Relaxed point defects in GaSiSe3 (R-3)

Each is one defect in a periodic cell, named by the atoms that it adds and removes. Nearby atoms may have rearranged, and its site needn't be the most stable one. Unless it was free, the lattice is the bulk crystal's, which may come from another functional.

Ga in place of one Se atom (Ga11Se29Si10, charge +1), loosely relaxed in r2SCAN+rVV10:
50
Lattice="0 -7.2926 -6.6361 9.4734 -5.4695 0 -3.1578 -9.1158 6.6361" pbc="T T T"
Se 5.055 -9.209 -5.06
Se 2.067 -10.806 -5.032
Se 8.215 -10.795 -4.954
Si 0.144 -7.206 -5.005
Se 8.366 -14.699 -4.873
Se 5.351 -12.788 -4.92
Ga 2.75 -7.711 -4.064
Se 1.15 -12.74 -1.831
Se 7.182 -16.395 -1.718
Se 4.192 -14.454 -1.675
Se 7.423 -12.839 -1.683
Se 4.105 -10.896 -1.715
Se 1.091 -8.984 -1.664
Se 4.302 -7.367 -1.668
Se 0.931 -5.425 -1.691
Se 7.4 -8.975 -1.631
Si 3.118 -16.413 -1.184
Si -0.075 -10.897 -1.206
Si 6.319 -10.919 -1.139
Si 3.139 -5.488 -1.137
Ga 0.091 -14.357 -0.312
Ga 3.19 -12.672 -0.063
Ga 6.202 -18.221 0.016
Ga 6.287 -14.599 -0.029
Ga 3.164 -9.11 -0.014
Ga -0.043 -7.237 -0.02
Ga 6.377 -3.751 -0.005
Ga -0.04 -3.597 0.062
Ga 6.42 -7.304 0.158
Si 3.069 -16.414 1.083
Si -0.05 -10.947 1.06
Si 6.275 -10.95 1.124
Si 3.165 -5.48 1.122
Se 1.805 -14.58 1.619
Se -1.146 -12.904 1.558
Se 5.164 -12.887 1.634
Se 2.174 -10.968 1.606
Se -1.171 -9.051 1.648
Se 2.008 -7.393 1.623
Se 5.278 -16.387 1.663
Se 5.156 -9.037 1.673
Se -0.971 -5.482 1.674
Se 1.229 -12.796 4.843
Se 4.252 -11.008 4.892
Se 0.89 -9.119 4.891
Se 4.261 -14.646 5.128
Se -2.045 -10.993 5.094
Se -2.104 -7.209 5.064
Si 6.421 -14.576 5.955
Ga 0.159 -11.168 6.311

Ga in place of one Se atom (Ga11Se29Si10, charge +3), loosely relaxed in r2SCAN+rVV10:
50
Lattice="0 -7.2926 -6.6361 9.4734 -5.4695 0 -3.1578 -9.1158 6.6361" pbc="T T T"
Ga 6.412 -10.96 -6.6
Se 2.142 -10.874 -5.142
Se 5.116 -9.208 -5.093
Si 0.067 -7.225 -5.107
Se 5.367 -12.766 -5.013
Se 8.298 -10.793 -4.832
Se 8.441 -14.708 -4.717
Ga 1.658 -7.299 -3.272
Se 3.933 -7.332 -2.385
Se 1.19 -12.756 -1.894
Se 0.924 -5.41 -1.8
Se 7.159 -16.413 -1.712
Se 4.255 -14.459 -1.717
Se 4.109 -10.884 -1.676
Se 7.455 -12.803 -1.63
Se 7.377 -8.907 -1.567
Se 1.047 -9.032 -1.544
Si 3.18 -5.447 -1.371
Si 3.167 -16.418 -1.223
Si -0.108 -10.998 -1.235
Si 6.322 -10.884 -1.098
Ga 0.171 -14.378 -0.353
Ga 6.266 -18.205 0.039
Ga 6.278 -14.606 0.004
Ga 3.216 -12.776 -0.021
Ga 3.171 -9.263 0.076
Ga -0.126 -7.299 0.131
Ga -0.064 -3.53 0.161
Ga 6.582 -7.313 0.311
Si 3.21 -5.53 0.902
Si 3.12 -16.414 1.041
Si -0.019 -10.976 1.042
Si 6.291 -10.943 1.167
Se 1.94 -14.516 1.528
Se -1.091 -12.952 1.533
Se 2.066 -7.405 1.526
Se 2.195 -11.011 1.63
Se 5.313 -16.402 1.671
Se 5.205 -12.882 1.68
Se -1.172 -9.1 1.687
Se 5.17 -9.001 1.684
Se -0.942 -5.446 1.709
Se 1.287 -12.742 4.752
Se 4.29 -11.071 4.947
Se 0.929 -9.128 4.861
Se -2.067 -7.217 5.049
Se -2.035 -11.05 5.094
Se 4.275 -14.643 5.209
Si -2.98 -9.127 5.855
Ga 0.229 -11.169 6.281

Ga in place of one Se atom (Ga11Se29Si10, charge -1), relaxed in r2SCAN+rVV10:
50
Lattice="0 -7.2926 -6.6361 9.4734 -5.4695 0 -3.1578 -9.1158 6.6361" pbc="T T T"
Si -0.033 -7.308 -5.257
Se 8.292 -14.739 -4.974
Se 5.341 -12.755 -4.969
Se 2.015 -10.881 -4.966
Se 8.288 -10.832 -4.935
Se 5.28 -9.195 -4.932
Se 7.276 -16.437 -1.68
Se 4.294 -14.489 -1.662
Se 7.44 -12.855 -1.681
Se 4.086 -10.963 -1.677
Se 1.097 -9.039 -1.681
Se 7.385 -9.024 -1.696
Se 4.241 -7.373 -1.722
Se 0.928 -5.478 -1.704
Se 1.121 -12.888 -1.623
Si 3.146 -16.421 -1.171
Si 0 -10.953 -1.104
Si 6.307 -10.942 -1.15
Si 3.133 -5.471 -1.13
Ga 3.169 -20.019 0.025
Ga 6.36 -18.288 -0.006
Ga 6.317 -14.621 -0.008
Ga 3.225 -12.773 0.027
Ga 3.149 -9.134 -0.028
Ga -0.006 -7.268 -0.008
Ga 6.314 -7.291 -0.006
Ga 0.018 -3.603 -0.042
Ga 0.176 -14.51 0.099
Si 3.189 -16.415 1.094
Si 6.331 -10.931 1.11
Si 3.131 -5.476 1.128
Ga -0.834 -16.426 1.178
Si 0.002 -10.911 1.157
Se 5.42 -16.424 1.616
Se 5.172 -9.032 1.643
Se 2.055 -7.422 1.628
Se -0.927 -5.439 1.639
Se -1.077 -12.817 1.717
Se 5.25 -12.841 1.68
Se 2.231 -10.94 1.66
Se -1.113 -8.982 1.656
Se 2.232 -14.455 1.759
Se 1.013 -9.098 4.782
Se -2.22 -11.038 4.877
Se 1.079 -12.654 4.964
Se 4.294 -11.036 4.958
Se -2.125 -7.237 4.981
Se 4.086 -14.575 5.059
Si 6.298 -14.596 5.687
Ga 0.009 -10.97 6.492

Ga in place of one Se atom (Ga11Se29Si10, charge -3), loosely relaxed in r2SCAN+rVV10:
50
Lattice="0 -7.2926 -6.6361 9.4734 -5.4695 0 -3.1578 -9.1158 6.6361" pbc="T T T"
Si 0.191 -7.258 -5.304
Se 8.35 -14.677 -5.004
Se 8.316 -10.861 -4.986
Se 5.329 -12.755 -4.883
Se 1.949 -10.919 -4.862
Se 5.282 -9.188 -4.942
Ga 2.678 -7.461 -4.697
Se 7.278 -16.404 -1.681
Se 4.277 -14.482 -1.671
Se 7.435 -12.841 -1.671
Se 4.065 -10.956 -1.654
Se 7.374 -9.022 -1.652
Se 0.947 -5.473 -1.651
Se 1.057 -12.916 -1.625
Se 1.099 -9.048 -1.643
Se 4.282 -7.367 -1.585
Si 3.132 -16.417 -1.193
Si -0.004 -10.977 -1.092
Si 6.287 -10.939 -1.129
Si 3.156 -5.439 -1.063
Ga 3.159 -19.974 0.014
Ga 6.337 -18.294 0.013
Ga -0.14 -14.813 -0.014
Ga 6.289 -14.615 0.001
Ga 3.085 -12.852 0.007
Ga 3.156 -9.14 0.026
Ga -0.004 -7.265 0.02
Ga 0.036 -3.562 -0.005
Ga 6.321 -7.229 0.074
Si 3.16 -16.4 1.077
Si 6.312 -10.962 1.127
Si -0.038 -10.957 1.168
Si 3.126 -5.453 1.195
Se 5.394 -16.417 1.597
Se 2.205 -10.978 1.649
Se 2.057 -7.426 1.649
Se 5.214 -12.865 1.666
Se 5.193 -9.057 1.694
Se -1.124 -8.997 1.651
Se -0.954 -5.453 1.662
Se 2.216 -14.475 1.771
Se -1.141 -12.823 1.752
Se 1.06 -9.121 4.622
Se -2.264 -11.014 4.816
Se 4.321 -10.995 4.926
Se -2.199 -7.205 4.864
Se 1.058 -12.645 4.985
Se 4.062 -14.564 5.079
Si 6.29 -14.571 5.668
Ga -0.132 -10.731 6.44

Ga in place of one Se atom (Ga11Se29Si10, charge +2, atomic moments summing to 0.6 μB), relaxed in r2SCAN+rVV10:
50
Lattice="0 -7.2926 -6.6361 9.4734 -5.4695 0 -3.1578 -9.1158 6.6361" pbc="T T T"
Se 2.082 -10.824 -5.07
Si 0.158 -7.238 -5.128
Se 5.38 -12.775 -4.975
Se 4.967 -9.158 -4.996
Se 8.289 -10.821 -4.899
Se 8.475 -14.723 -4.819
Ga 2.745 -7.66 -4.063
Se 1.155 -12.737 -1.832
Se 4.173 -7.378 -1.803
Se 7.156 -16.396 -1.685
Se 7.406 -12.844 -1.67
Se 4.108 -10.879 -1.733
Se 1.057 -8.992 -1.672
Se 0.894 -5.429 -1.711
Se 4.191 -14.465 -1.641
Se 7.39 -8.963 -1.622
Si -0.091 -10.906 -1.197
Si 3.109 -5.472 -1.194
Si 3.104 -16.409 -1.113
Si 6.313 -10.918 -1.13
Ga 0.097 -14.354 -0.313
Ga 3.195 -12.616 -0.099
Ga 6.269 -14.59 0.015
Ga 3.128 -9.105 -0.033
Ga -0.067 -7.251 -0.003
Ga 6.418 -3.793 -0.019
Ga -0.01 -3.648 0.017
Ga 6.236 -18.194 0.067
Ga 6.543 -7.347 0.227
Si -0.049 -10.937 1.072
Si 6.273 -10.936 1.134
Si 3.179 -5.49 1.067
Si 3.042 -16.4 1.155
Se -1.144 -12.89 1.59
Se 5.137 -12.863 1.647
Se 2.181 -10.957 1.606
Se 2.022 -7.388 1.608
Se 5.259 -16.388 1.721
Se 1.719 -14.602 1.661
Se -1.172 -9.04 1.665
Se 5.159 -9.003 1.659
Se -0.969 -5.469 1.677
Se 1.244 -12.798 4.823
Se 0.898 -9.12 4.905
Se -2.03 -11.024 5.026
Se 4.237 -11.037 4.998
Se -2.091 -7.18 5.04
Se 4.282 -14.68 5.131
Si 6.482 -14.587 5.836
Ga 0.164 -11.177 6.279

Ga in place of one Se atom (Ga11Se29Si10, charge -2, atomic moments summing to 0.6 μB), loosely relaxed in r2SCAN+rVV10:
50
Lattice="0 -7.2926 -6.6361 9.4734 -5.4695 0 -3.1578 -9.1158 6.6361" pbc="T T T"
Si 0.127 -7.266 -5.225
Se 8.309 -14.698 -4.978
Se 8.26 -10.847 -4.976
Se 5.314 -12.746 -4.889
Se 1.933 -10.867 -4.875
Se 5.228 -9.178 -4.941
Ga 2.688 -7.454 -4.644
Se 7.268 -16.418 -1.668
Se 4.311 -14.477 -1.668
Se 1.098 -12.874 -1.695
Se 7.449 -12.844 -1.661
Se 4.076 -10.942 -1.66
Se 0.935 -5.461 -1.652
Se 1.096 -9.038 -1.634
Se 7.374 -9.017 -1.648
Se 4.282 -7.347 -1.586
Si 3.195 -16.418 -1.195
Si -0.006 -10.972 -1.107
Si 6.297 -10.94 -1.125
Si 3.143 -5.421 -1.071
Ga 0.006 -14.759 -0.162
Ga 3.128 -20.01 0.02
Ga 6.307 -18.296 0.024
Ga 6.314 -14.615 0.004
Ga 3.123 -12.811 -0.014
Ga 3.152 -9.122 0.021
Ga -0.006 -7.266 0.022
Ga 0.012 -3.576 0.006
Ga 6.307 -7.238 0.074
Si 3.17 -16.429 1.074
Si 6.291 -10.963 1.133
Si -0.031 -10.997 1.153
Si 3.113 -5.419 1.187
Se 5.385 -16.41 1.635
Se 2.039 -7.395 1.646
Se 2.088 -14.518 1.665
Se -1.132 -12.913 1.684
Se 5.202 -12.885 1.663
Se 2.202 -10.983 1.655
Se -1.129 -9.051 1.673
Se 5.163 -9.061 1.695
Se -0.975 -5.479 1.679
Se 1.104 -9.083 4.631
Se -2.227 -11.003 4.865
Se 4.337 -11.016 4.916
Se -2.137 -7.24 4.943
Se 1.071 -12.633 4.976
Se 4.081 -14.567 5.078
Si 6.289 -14.589 5.737
Ga -0.091 -10.704 6.421

Si in place of one Se atom (Ga10Se29Si11, charge +2), relaxed in r2SCAN+rVV10:
50
Lattice="0 -7.2926 -6.6361 9.4734 -5.4695 0 -3.1578 -9.1158 6.6361" pbc="T T T"
Se 2.172 -10.878 -5.073
Se 5.397 -12.816 -5.003
Se 8.241 -10.783 -4.955
Se 5.12 -9.271 -5.009
Si 0.329 -7.117 -4.994
Se 8.607 -14.673 -4.787
Si 3.117 -7.661 -4.235
Se 4.113 -7.378 -1.952
Se 1.132 -12.737 -1.848
Se 4.147 -10.823 -1.826
Se 7.143 -16.377 -1.706
Se 4.17 -14.455 -1.667
Se 7.406 -12.827 -1.717
Se 1.065 -9.004 -1.686
Se 0.87 -5.387 -1.704
Se 7.392 -8.915 -1.626
Si 3.098 -5.467 -1.27
Si -0.109 -10.893 -1.206
Si 6.351 -10.883 -1.168
Si 3.072 -16.389 -1.123
Ga 0 -14.333 -0.364
Ga 3.243 -12.509 -0.277
Ga 3.108 -9.136 -0.058
Ga 6.436 -3.805 -0.054
Ga 6.181 -18.193 0.031
Ga 6.273 -14.568 -0.01
Ga -0.072 -7.258 -0.044
Ga 0.036 -3.618 0.031
Ga 6.677 -7.342 0.324
Si 3.217 -5.557 0.994
Si 3.062 -16.434 1.149
Si -0.062 -10.944 1.059
Si 6.275 -10.927 1.097
Se -1.19 -12.87 1.574
Se 5.109 -12.847 1.575
Se 2.182 -11.054 1.561
Se -1.163 -9.025 1.643
Se 5.158 -9.002 1.617
Se 2.022 -7.424 1.558
Se 5.266 -16.333 1.707
Se -0.97 -5.462 1.655
Se 1.461 -14.832 1.75
Se 1.251 -12.781 4.812
Se 4.219 -10.984 4.934
Se 0.861 -9.132 4.933
Se -2.146 -7.173 5.004
Se -2.033 -10.99 5.074
Se 4.308 -14.699 5.168
Si -2.986 -9.088 5.959
Ga 0.147 -11.215 6.322

Si in place of one Se atom (Ga10Se29Si11, charge +4), loosely relaxed in r2SCAN+rVV10:
50
Lattice="0 -7.2926 -6.6361 9.4734 -5.4695 0 -3.1578 -9.1158 6.6361" pbc="T T T"
Si 0.407 -7.254 -5.217
Se 5.48 -12.646 -5.058
Se 2.113 -10.892 -5.139
Se 8.48 -10.933 -4.887
Se 4.656 -9.006 -4.917
Se -0.746 -9.24 -4.747
Si 3.083 -7.313 -4.224
Se 4.002 -7.354 -2.053
Se 1.163 -12.695 -1.879
Se 4.14 -10.785 -1.76
Se 7.394 -12.842 -1.669
Se 0.863 -5.427 -1.729
Se 7.125 -16.394 -1.645
Se 4.185 -14.492 -1.615
Se 1.061 -8.996 -1.63
Se 7.385 -8.928 -1.585
Si 3.074 -5.447 -1.277
Si -0.108 -10.894 -1.181
Si 6.342 -10.899 -1.109
Si 3.031 -16.385 -1.035
Ga -0.007 -14.3 -0.495
Ga 3.259 -12.519 -0.263
Ga 6.296 -14.572 0.044
Ga -0.08 -7.294 0.001
Ga 0.016 -3.712 -0.024
Ga 6.206 -18.187 0.115
Ga 3.053 -9.214 0.062
Ga 6.746 -7.367 0.398
Si 3.251 -5.525 0.982
Si -0.045 -10.949 1.086
Si 2.993 -16.383 1.236
Si 6.289 -10.923 1.158
Se -1.177 -12.89 1.566
Se 5.113 -12.854 1.615
Se 2.197 -11.072 1.615
Se 2.086 -7.4 1.596
Se 1.427 -14.679 1.7
Se -1.165 -9.056 1.706
Se 5.194 -8.96 1.681
Se -0.944 -5.479 1.676
Se 5.193 -16.406 1.804
Se 1.25 -12.793 4.732
Se -2.031 -11.078 4.924
Se 0.873 -9.114 4.874
Se -2.151 -7.133 4.916
Se 4.39 -14.79 5.095
Se 4.194 -11.048 5.106
Si -2.868 -9.124 5.734
Ga 0.101 -11.213 6.169
Ga 3.28 -13.064 6.35

Si in place of one Se atom (Ga10Se29Si11, charge -2), loosely relaxed in r2SCAN+rVV10:
50
Lattice="0 -7.2926 -6.6361 9.4734 -5.4695 0 -3.1578 -9.1158 6.6361" pbc="T T T"
Si 0.138 -7.298 -5.469
Se 8.364 -14.685 -5.025
Se 8.368 -10.88 -4.993
Se 5.282 -9.231 -4.971
Se 5.351 -12.772 -4.926
Se 1.972 -10.922 -4.885
Si 2.399 -7.372 -4.903
Se 7.278 -16.424 -1.675
Se 4.286 -14.499 -1.66
Se 7.436 -12.856 -1.681
Se 4.071 -10.961 -1.661
Se 1.102 -9.045 -1.656
Se 7.392 -9.032 -1.671
Se 0.942 -5.486 -1.662
Se 1.054 -12.927 -1.611
Se 4.282 -7.373 -1.622
Si 3.144 -16.427 -1.165
Si 0.006 -10.973 -1.096
Si 6.297 -10.95 -1.14
Si 3.152 -5.454 -1.083
Ga 3.17 -20.016 0.02
Ga 6.346 -18.29 -0.004
Ga -0.128 -18.069 -0.047
Ga 6.31 -14.624 0
Ga 3.107 -12.831 0.002
Ga 3.157 -9.142 0.015
Ga -0.009 -7.286 0.011
Ga 6.322 -7.263 0.022
Ga 0.033 -3.605 -0.014
Ga -0.114 -14.76 0.097
Si 3.17 -16.423 1.097
Si 6.318 -10.963 1.118
Si -0.015 -10.945 1.164
Si 3.132 -5.477 1.177
Se 5.396 -16.424 1.626
Se 2.135 -14.493 1.7
Se 5.211 -12.872 1.65
Se -1.118 -12.83 1.73
Se 2.215 -10.967 1.673
Se 5.197 -9.057 1.675
Se -1.119 -9.006 1.667
Se 2.057 -7.437 1.654
Se -0.945 -5.466 1.658
Se -2.168 -11.038 4.839
Se 1.001 -9.109 4.799
Se 4.308 -11.022 4.944
Se -2.129 -7.204 4.881
Se 4.052 -14.569 5.01
Se 1.038 -12.612 5.038
Si 6.287 -14.585 5.53

Si in place of one Se atom (Ga10Se29Si11, charge +3, atomic moments summing to 0.6 μB), loosely relaxed in r2SCAN+rVV10:
50
Lattice="0 -7.2926 -6.6361 9.4734 -5.4695 0 -3.1578 -9.1158 6.6361" pbc="T T T"
Si 0.176 -7.192 -5.16
Se 5.404 -12.758 -5.053
Se 2.118 -10.847 -5.079
Se 8.236 -10.801 -4.979
Se 4.947 -9.105 -4.876
Se 8.555 -14.71 -4.806
Si 3.263 -7.434 -4.163
Se 4.131 -7.34 -1.91
Se 1.154 -12.721 -1.837
Se 4.14 -10.806 -1.791
Se 7.149 -16.385 -1.689
Se 4.188 -14.478 -1.651
Se 7.407 -12.845 -1.703
Se 1.064 -8.992 -1.686
Se 0.858 -5.409 -1.742
Se 7.383 -8.942 -1.628
Si 3.071 -5.446 -1.253
Si -0.096 -10.888 -1.195
Si 6.343 -10.909 -1.152
Si 3.074 -16.391 -1.071
Ga 0.019 -14.306 -0.373
Ga 3.272 -12.521 -0.265
Ga 6.222 -18.193 0.036
Ga 6.298 -14.57 0.005
Ga 3.05 -9.17 0.006
Ga -0.065 -7.276 -0.039
Ga 0.009 -3.671 0.005
Ga 6.636 -7.373 0.295
Si 3.192 -5.515 1.008
Si -0.063 -10.969 1.069
Si 6.273 -10.94 1.113
Si 3.093 -16.399 1.2
Se -1.166 -12.927 1.581
Se 5.116 -12.866 1.596
Se 2.178 -11.068 1.581
Se 5.141 -9.007 1.616
Se 2.027 -7.395 1.589
Se 5.295 -16.374 1.728
Se -1.154 -9.053 1.664
Se -0.97 -5.488 1.657
Se 1.596 -14.704 1.757
Se 1.248 -12.774 4.814
Se -2.023 -11.036 5.031
Se 4.211 -11.012 5.002
Se 0.866 -9.115 4.978
Se -2.127 -7.166 4.963
Se 4.316 -14.752 5.053
Si -2.972 -9.108 5.796
Ga 0.134 -11.21 6.304
Ga 3.326 -13.028 6.457

Si in place of one Se atom (Ga10Se29Si11, charge +1, atomic moments summing to 0.6 μB), loosely relaxed in r2SCAN+rVV10:
50
Lattice="0 -7.2926 -6.6361 9.4734 -5.4695 0 -3.1578 -9.1158 6.6361" pbc="T T T"
Ga 6.405 -11.021 -6.525
Si 0.377 -7.387 -5.224
Si 2.954 -8.503 -5.111
Se 8.427 -14.704 -4.953
Se 5.404 -12.802 -4.875
Se 8.463 -10.916 -4.912
Se 1.944 -10.856 -4.78
Se 5.331 -9.377 -4.761
Se 1.163 -12.678 -1.794
Se 7.203 -16.366 -1.674
Se 7.439 -12.828 -1.67
Se 4.143 -10.789 -1.744
Se 4.209 -14.448 -1.585
Se 7.427 -8.97 -1.633
Se 1.104 -8.921 -1.622
Se 4.293 -7.297 -1.606
Se 0.953 -5.387 -1.631
Si -0.055 -10.828 -1.153
Si 3.106 -16.413 -1.132
Si 6.351 -10.903 -1.127
Si 3.162 -5.384 -1.074
Ga 0.079 -14.361 -0.386
Ga 3.251 -12.486 -0.2
Ga 6.286 -14.59 0.021
Ga 3.161 -9.011 0.042
Ga -0.046 -7.226 0.028
Ga 0 -3.602 0.016
Ga 6.24 -18.218 0.088
Ga 6.36 -7.277 0.063
Si 2.982 -16.495 1.146
Si -0.041 -10.938 1.106
Si 6.275 -10.937 1.133
Si 3.205 -5.387 1.19
Se -1.16 -12.864 1.592
Se 5.116 -12.865 1.615
Se 2.194 -11.013 1.623
Se 5.215 -16.35 1.692
Se 1.281 -15.037 1.702
Se -1.166 -9.036 1.688
Se 5.182 -9.02 1.699
Se 2.044 -7.327 1.656
Se -0.982 -5.486 1.699
Se 1.024 -8.933 4.567
Se -2.201 -11.016 4.777
Se 1.245 -12.682 4.907
Se 4.289 -11.002 4.989
Se -2.08 -7.173 4.993
Se 4.212 -14.563 5.106
Si 6.423 -14.586 5.751
Ga -0.021 -10.773 5.815

Si in place of one Se atom (Ga10Se29Si11, charge -1, atomic moments summing to 0.5 μB), relaxed in r2SCAN+rVV10:
50
Lattice="0 -7.2926 -6.6361 9.4734 -5.4695 0 -3.1578 -9.1158 6.6361" pbc="T T T"
Ga 6.325 -10.912 -6.607
Si 0.036 -7.31 -5.39
Si 2.343 -7.339 -5.179
Se 8.341 -14.718 -4.976
Se 8.342 -10.859 -4.95
Se 5.358 -12.771 -4.948
Se 2.003 -10.902 -4.934
Se 5.279 -9.232 -4.941
Se 7.265 -16.432 -1.68
Se 4.27 -14.501 -1.654
Se 7.431 -12.862 -1.671
Se 4.076 -10.963 -1.663
Se 1.1 -9.04 -1.661
Se 7.393 -9.03 -1.669
Se 4.264 -7.381 -1.672
Se 0.935 -5.485 -1.673
Se 1.087 -12.903 -1.616
Si 3.132 -16.427 -1.147
Si -0.007 -10.96 -1.106
Si 6.299 -10.951 -1.136
Si 3.144 -5.475 -1.104
Ga 6.325 -18.274 -0.001
Ga 6.311 -14.624 0
Ga 3.156 -12.801 0.022
Ga 3.157 -9.144 0.005
Ga -0.01 -7.288 0.009
Ga 6.324 -7.283 0.012
Ga 0.006 -3.626 -0.012
Ga -0.004 -14.619 0.061
Si 3.169 -16.426 1.115
Si 6.317 -10.952 1.124
Si -0.008 -10.931 1.155
Si 3.14 -5.489 1.156
Se 5.398 -16.424 1.639
Se 2.143 -14.486 1.719
Se 5.224 -12.869 1.667
Se -1.104 -12.838 1.699
Se 2.216 -10.955 1.68
Se -1.12 -9.005 1.672
Se 5.189 -9.041 1.668
Se 2.054 -7.434 1.652
Se -0.941 -5.464 1.659
Se -2.151 -11.045 4.89
Se 0.964 -9.107 4.855
Se -2.118 -7.209 4.944
Se 4.076 -14.577 5.025
Se 1.059 -12.64 5.019
Se 4.281 -11.033 4.954
Si 6.302 -14.594 5.589
Ga -0.075 -10.909 6.572

Se in place of one Ga atom (Ga9Se31Si10, charge +1), relaxed in r2SCAN+rVV10:
50
Lattice="0 -7.2926 -6.6361 9.4734 -5.4695 0 -3.1578 -9.1158 6.6361" pbc="T T T"
Ga 6.324 -10.936 -6.618
Si 0.008 -7.275 -5.491
Se 8.37 -14.671 -4.959
Se 5.211 -9.215 -4.969
Se 2.227 -7.285 -4.957
Se 5.37 -12.775 -4.921
Se 2.035 -10.835 -4.941
Se 8.352 -10.84 -4.944
Se 7.248 -16.407 -1.692
Se 4.238 -14.493 -1.701
Se 7.393 -12.867 -1.747
Se 1.119 -12.845 -1.696
Se 4.112 -10.952 -1.683
Se 1.151 -9.043 -1.716
Se 7.434 -8.999 -1.657
Se 4.289 -7.388 -1.661
Se 0.951 -5.417 -1.704
Si 3.151 -16.427 -1.147
Si -0.013 -10.945 -1.147
Si 6.327 -10.916 -1.138
Si 3.175 -5.482 -1.102
Ga 0.013 -18.217 0.014
Ga 6.302 -18.238 -0.004
Ga 0.004 -14.605 -0.014
Ga 6.285 -14.615 -0.036
Ga 3.15 -12.784 -0.02
Ga 3.198 -9.145 0
Se -0.003 -7.282 -0.017
Ga 6.32 -7.275 0.013
Ga 0.004 -3.59 0.022
Si 3.154 -16.41 1.115
Si 6.304 -10.956 1.122
Si 0.015 -10.945 1.111
Si 3.151 -5.455 1.162
Se -1.099 -12.86 1.643
Se 5.216 -12.887 1.641
Se 5.377 -16.408 1.653
Se 2.035 -14.493 1.655
Se 2.231 -10.944 1.651
Se -1.166 -9.059 1.693
Se 5.213 -9.032 1.678
Se 2.081 -7.406 1.71
Se -0.946 -5.417 1.716
Se 4.086 -14.58 4.987
Se 1.102 -12.67 4.99
Se -2.032 -11.024 4.986
Se 4.282 -11.042 4.951
Se 0.928 -9.126 4.955
Se -2.056 -7.189 4.979
Si 6.309 -14.579 5.52

Se in place of one Ga atom (Ga9Se31Si10, charge -1), relaxed in r2SCAN+rVV10:
50
Lattice="0 -7.2926 -6.6361 9.4734 -5.4695 0 -3.1578 -9.1158 6.6361" pbc="T T T"
Ga 6.334 -10.956 -6.602
Si -0.003 -7.304 -5.507
Se 8.383 -14.713 -5.019
Se 5.343 -12.789 -4.964
Se 2.03 -10.884 -4.995
Se 5.17 -9.239 -4.974
Se 2.225 -7.331 -4.997
Se 8.341 -10.868 -4.945
Se 1.129 -5.1 -2.068
Se 1.123 -12.792 -1.671
Se 4.104 -10.949 -1.669
Se 1.14 -9.009 -1.728
Se 7.411 -9.028 -1.687
Se 4.294 -7.366 -1.686
Se 7.27 -16.371 -1.637
Se 4.273 -14.478 -1.622
Se 7.41 -12.89 -1.647
Si 3.156 -5.421 -1.225
Si 3.161 -16.396 -1.122
Si 0.004 -10.881 -1.073
Si 6.314 -10.931 -1.12
Ga 0.016 -14.586 -0.051
Ga 0.084 -3.717 -0.134
Ga 6.321 -18.202 0.02
Ga 3.147 -12.766 0.011
Ga 3.131 -9.092 0.002
Se -0.063 -7.281 -0.034
Ga 6.325 -7.28 0.001
Ga 3.138 -1.837 -0.021
Ga 6.377 -14.619 0.157
Si 3.121 -16.442 1.132
Si 6.309 -10.946 1.137
Si 3.126 -5.495 1.055
Si -0.035 -10.932 1.2
Se -1.062 -12.949 1.567
Se -0.922 -5.459 1.643
Se 5.312 -16.457 1.725
Se 2.03 -14.511 1.674
Se 5.195 -12.842 1.714
Se 2.213 -10.943 1.681
Se 5.21 -9.024 1.673
Se 2.065 -7.408 1.69
Se -1.36 -9.364 2.053
Se 4.11 -14.579 4.965
Se 1.217 -12.63 5.02
Se -2.043 -10.985 4.954
Se 4.314 -11.002 4.986
Se 0.947 -9.093 4.95
Se -2.072 -7.15 4.963
Si 6.327 -14.547 5.51

Se in place of one Ga atom (Ga9Se31Si10, charge -3), relaxed in r2SCAN+rVV10:
50
Lattice="0 -7.2926 -6.6361 9.4734 -5.4695 0 -3.1578 -9.1158 6.6361" pbc="T T T"
Si 0.004 -7.275 -5.513
Se 8.394 -14.63 -4.961
Se 5.387 -12.772 -5.027
Se 2.086 -10.872 -4.998
Se 8.373 -10.825 -4.975
Se 5.208 -9.243 -4.971
Se 2.234 -7.328 -4.991
Se 7.205 -12.914 -1.934
Se 1.076 -5.262 -1.897
Se 4.284 -14.536 -1.652
Se 4.013 -10.891 -1.75
Se 1.092 -9.04 -1.69
Se 7.446 -9.039 -1.658
Se 4.279 -7.374 -1.701
Se 7.279 -16.405 -1.587
Se 1.131 -12.866 -1.628
Si 6.216 -10.947 -1.234
Si 3.161 -5.458 -1.183
Si 3.161 -16.419 -1.123
Si 0.049 -10.899 -1.076
Ga 3.201 -12.7 -0.065
Ga 6.338 -18.225 0.026
Ga 0.048 -14.609 0.001
Ga 3.015 -9.001 0.035
Ga 0.028 -3.843 0.011
Ga 6.343 -3.689 -0.008
Ga 3.137 -1.871 -0.022
Ga 6.398 -14.633 0.126
Ga 6.289 -7.391 0.052
Se -0.982 -6.737 0.081
Si 6.569 -11.061 0.993
Si 3.152 -16.447 1.134
Si 3.143 -5.537 1.091
Si -0.008 -10.968 1.193
Se -1.059 -12.962 1.615
Se 5.246 -12.856 1.594
Se 5.188 -9.121 1.563
Se 5.339 -16.462 1.728
Se 2.073 -14.525 1.683
Se 2.225 -10.96 1.686
Se 2.093 -7.373 1.768
Se -1.23 -9.295 1.963
Se -0.974 -5.032 2.147
Se 4.13 -14.601 4.961
Se 1.194 -12.66 5.002
Se -2.052 -11.03 4.983
Se 4.31 -11.024 4.967
Se 0.94 -9.144 4.974
Se -2.048 -7.182 4.972
Si 6.338 -14.578 5.506
